Relaxed structures: Zn0.375Cd0.625Se/Zn0.5625Cd0.1875Mg0.25Se on InP(001)

Each layer is strained to the substrate's lattice, and an alloy is one quasirandom cell.

Bulk Zn0.5625Cd0.1875Mg0.25Se, strained in its (001) plane (3 Cd, 4 Mg, 16 Se and 9 Zn atoms), relaxed in r2SCAN+rVV10:
32
Lattice="8.3226 0 0 0 8.3226 0 0 0 11.3927" pbc="T T T"
Zn 0.052 4.19 0.741
Mg 4.104 4.199 0.723
Zn 0.05 8.295 0.734
Zn 4.115 8.298 0.723
Se 6.244 8.225 2.005
Se 6.307 4.274 2.055
Se 2.083 8.316 2.14
Se 2.008 4.163 2.204
Zn 2.051 2.055 3.508
Cd 6.283 2.068 3.511
Zn 2.051 6.264 3.513
Zn 6.28 6.269 3.498
Se 4.161 6.193 4.796
Se 4.048 2.144 4.908
Se 0.014 6.3 4.915
Se 0.123 2.013 5.02
Mg 0.053 4.176 6.407
Mg 4.104 4.2 6.412
Zn 0.054 8.291 6.372
Cd 4.106 8.297 6.383
Se 6.241 4.208 7.789
Se 6.358 8.261 7.755
Se 1.964 8.314 7.935
Se 2.076 4.166 7.986
Zn 2.049 2.056 9.321
Cd 6.27 2.054 9.307
Mg 6.262 6.245 9.306
Zn 2.047 6.264 9.312
Se 4.055 2.017 10.748
Se 4.088 6.315 10.671
Se 0.103 2.083 10.828
Se 0.068 6.24 10.755

A superlattice of the two layers (19 Cd, 5 Mg, 48 Se and 24 Zn atoms), relaxed in r2SCAN:
96
Lattice="8.3226 0 0 0 8.3226 0 0 0 35.1236" pbc="T T T"
Zn 0.023 0.026 0.773
Cd 4.154 0.012 0.798
Cd 0.014 4.161 0.771
Cd 4.147 4.154 0.79
Se 6.37 0.117 2.243
Se 1.964 0.094 2.278
Se 2.076 4.063 2.412
Se 6.246 4.051 2.378
Zn 2.041 2.041 3.797
Zn 6.282 2.043 3.793
Cd 2.037 6.284 3.818
Cd 6.292 6.288 3.77
Se 4.164 1.946 5.111
Se 8.321 2.069 5.239
Se 4.177 6.34 5.319
Se 8.311 6.232 5.444
Zn 0 0.034 6.685
Zn 4.169 0.034 6.675
Cd 4.162 4.085 6.686
Zn 8.317 4.104 6.69
Se 2.084 0.012 8.017
Se 6.245 0.014 8.024
Se 1.959 4.153 8.149
Se 6.36 4.153 8.155
Cd 2.026 2.034 9.7
Cd 6.293 2.036 9.702
Cd 2.03 6.292 9.711
Cd 6.289 6.293 9.713
Se 4.16 2.079 11.218
Se 4.159 6.242 11.28
Se 8.319 1.957 11.371
Se 8.321 6.366 11.426
Cd 4.164 0.034 12.864
Zn 8.313 0.034 12.883
Cd 4.166 4.126 12.858
Cd 8.316 4.133 12.857
Se 1.97 0.126 14.34
Se 6.346 0.111 14.358
Se 2.082 4.039 14.462
Se 6.239 4.051 14.479
Cd 2.055 6.284 15.827
Zn 2.05 2.045 15.893
Zn 6.271 2.045 15.893
Cd 6.268 6.282 15.883
Se 4.16 1.997 17.236
Se 0 2.072 17.315
Se 4.138 6.303 17.415
Se 0.025 6.244 17.479
Zn 0.016 0.031 18.741
Zn 4.142 0.03 18.735
Zn 0.02 4.127 18.737
Mg 4.145 4.117 18.728
Se 2.077 0.032 20.122
Se 6.31 4.243 20.103
Se 6.243 8.258 20.058
Se 2.012 4.13 20.173
Zn 2.048 2.06 21.532
Zn 2.05 6.264 21.469
Zn 6.28 6.269 21.509
Cd 6.286 2.07 21.598
Se 4.145 6.188 22.796
Se 0.029 6.311 22.916
Se 4.033 2.14 22.956
Se 0.141 2.023 23.075
Mg 0.057 4.205 24.425
Mg 4.098 4.207 24.428
Zn 0.068 8.288 24.412
Cd 4.102 8.278 24.408
Se 6.239 4.229 25.807
Se 6.359 8.267 25.787
Se 2.075 4.167 26.01
Se 1.971 8.31 25.984
Cd 6.266 2.074 27.332
Mg 6.27 6.257 27.342
Zn 2.05 2.063 27.365
Zn 2.054 6.253 27.351
Se 4.095 6.298 28.712
Se 4.056 2.024 28.799
Se 0.072 6.234 28.791
Se 0.099 2.09 28.872
Zn 0.061 4.197 30.188
Mg 4.099 4.196 30.183
Zn 0.054 8.29 30.162
Zn 4.102 8.289 30.151
Se 6.24 8.205 31.419
Se 6.308 4.291 31.502
Se 2.078 8.302 31.583
Se 2.008 4.18 31.678
Zn 2.049 2.049 32.948
Cd 6.281 2.058 32.898
Zn 2.048 6.273 33.01
Zn 6.276 6.278 32.952
Se 4.065 2.083 34.309
Se 4.177 6.245 34.293
Se 0.1 1.977 34.421
Se 8.31 6.363 34.407
